Relaxed structures from a DFT study of a vacancy of O at the 180° domain wall on (010) in polar orthorhombic (Pca21) Hf0.5Zr0.5O2

They can include metastable forms and reference structures, such as a clean host or a free molecule. Learned potentials proposed many of the starting structures, and made any amorphous part.

The defect with the wall at one place (Hf28O111Zr28, charge +2), relaxed in r2SCAN+rVV10:
167
Lattice="5.0325 5.3034 0 -5.0325 5.3034 0 0.0008 0.0001 35.5588" pbc="T T T"
O -1.233 1.393 0.21
O -3.765 6.577 0.215
O 1.267 6.577 0.215
O -1.233 6.696 0.21
Hf 0.046 2.838 1.14
Zr -2.471 5.133 1.145
Zr 2.561 5.134 1.145
Hf 0.046 8.142 1.139
O -3.132 3.322 2.131
O 1.902 3.322 2.129
O -0.605 4.599 2.159
O -0.605 9.903 2.158
O -0.583 1.96 2.897
O -3.11 5.966 2.923
O 1.923 5.966 2.923
O -0.584 7.263 2.896
Hf 0.071 0.185 3.848
Hf 0.072 5.491 3.849
Zr -2.443 7.79 3.84
Zr 2.588 7.791 3.843
O -1.202 3.898 4.878
O -3.732 4.08 4.878
O 1.299 4.08 4.873
O -1.201 9.199 4.873
O -1.169 1.237 5.266
O 1.331 1.436 5.264
O -1.171 6.537 5.266
O 1.33 6.745 5.264
Hf 0.064 2.828 6.196
Zr -2.461 5.155 6.205
Zr 2.577 5.152 6.207
Hf 0.054 8.135 6.204
O 1.86 3.357 7.241
O -3.191 3.37 7.265
O -0.665 4.559 7.285
O -0.649 9.883 7.275
O -0.601 1.946 7.957
O -3.134 5.994 7.985
O 1.882 6.002 7.965
O -0.622 7.253 7.952
Hf 0.094 0.168 8.916
Hf 0.069 5.489 8.893
Zr -2.448 7.805 8.906
Zr 2.627 7.804 8.884
O 1.28 4.11 9.941
O -1.228 3.882 10.028
O -3.722 4.135 10.048
O -1.197 9.177 9.986
O -1.14 6.51 10.342
O 3.892 6.482 10.32
O 1.375 6.785 10.33
O 1.362 1.462 10.367
Hf 0.095 8.115 11.237
Hf 0.044 2.804 11.286
Zr 2.54 5.167 11.272
Zr -2.424 5.193 11.361
O 1.758 3.407 12.295
O -0.742 4.482 12.482
O 1.705 8.806 12.505
O -0.887 9.645 12.517
O -0.702 1.802 12.938
O -0.534 7.112 12.936
O 1.881 6.003 13.044
O -3.166 6.167 13.178
Zr -2.138 8.013 13.777
Hf -4.893 5.359 13.936
Zr -2.342 2.514 13.979
Hf 0.131 5.414 14.069
O -1.073 3.784 15.135
O 1.443 4.006 15.053
O -1.018 9.15 15.104
O -3.601 4.3 15.195
O -1.264 6.513 15.354
O 1.462 6.774 15.413
O -0.727 1.166 15.459
Zr 2.748 5.126 16.482
Hf 0.199 8.127 16.504
Hf 0.168 2.844 16.563
Zr -2.241 5.07 16.558
O 1.994 3.312 17.385
O -3.069 3.314 17.492
O -0.507 4.498 17.517
O -0.587 9.804 17.53
O -3.223 6.07 17.994
O -0.617 1.883 18.145
O 1.939 5.96 18.137
O -0.594 7.122 18.079
Hf 0.133 0.153 19.208
Hf 0.179 5.46 19.25
Zr -2.348 7.789 19.185
Zr 2.664 7.766 19.229
O -3.605 4.091 20.144
O 1.439 4.062 20.14
O -1.072 3.85 20.153
O -1.075 9.142 20.161
O -1.121 6.516 20.514
O -3.635 6.72 20.484
O 1.38 6.705 20.541
O -1.113 1.199 20.551
Hf 0.159 2.8 21.572
Zr -2.359 5.118 21.582
Zr 2.675 5.104 21.599
Hf 0.152 8.12 21.586
O -3.041 3.295 22.488
O 1.991 3.287 22.491
O -0.507 4.584 22.509
O -0.516 9.884 22.527
O -0.555 1.923 23.248
O -0.561 7.219 23.243
O -3.089 5.959 23.268
O 1.953 5.954 23.281
Hf 0.092 0.171 24.29
Hf 0.093 5.469 24.284
Zr -2.427 7.765 24.287
Zr 2.608 7.768 24.283
O 1.303 3.904 25.196
O -1.198 4.032 25.196
O 1.303 9.21 25.195
O -1.199 9.335 25.199
O -1.172 1.266 25.637
O -1.172 6.566 25.633
O -3.703 6.673 25.632
O 1.328 6.674 25.63
Hf 0.049 2.826 26.611
Zr -2.464 5.113 26.619
Zr 2.566 5.114 26.619
Hf 0.049 8.129 26.61
O -1.82 3.297 27.545
O -1.82 8.6 27.545
O -4.346 4.595 27.574
O 0.685 4.596 27.574
O 0.683 1.936 28.317
O -1.822 5.96 28.343
O 3.21 5.96 28.343
O 0.683 7.24 28.317
Hf 0.023 0.169 29.319
Hf 0.023 5.473 29.32
Zr -2.494 7.779 29.316
Zr 2.538 7.778 29.316
O 1.269 3.887 30.281
O -1.234 4.059 30.279
O 3.799 4.059 30.279
O 1.269 9.19 30.282
O -1.227 1.406 30.687
O -3.759 6.541 30.686
O 1.274 6.541 30.686
O -1.228 6.709 30.687
Hf 0.013 2.827 31.662
Zr -2.502 5.128 31.67
Zr 2.53 5.127 31.67
Hf 0.013 8.131 31.663
O -1.841 3.309 32.623
O 0.662 4.6 32.649
O -1.841 8.612 32.623
O 0.662 9.904 32.649
O 0.666 1.949 33.394
O -1.843 5.961 33.422
O 3.19 5.961 33.422
O 0.666 7.253 33.394
Hf 0.02 0.185 34.371
Hf 0.02 5.488 34.371
Zr -2.495 7.78 34.367
Zr 2.537 7.78 34.366
O -1.208 3.93 35.335
O -3.739 4.039 35.337
O 1.294 4.039 35.337
O -1.208 9.234 35.334
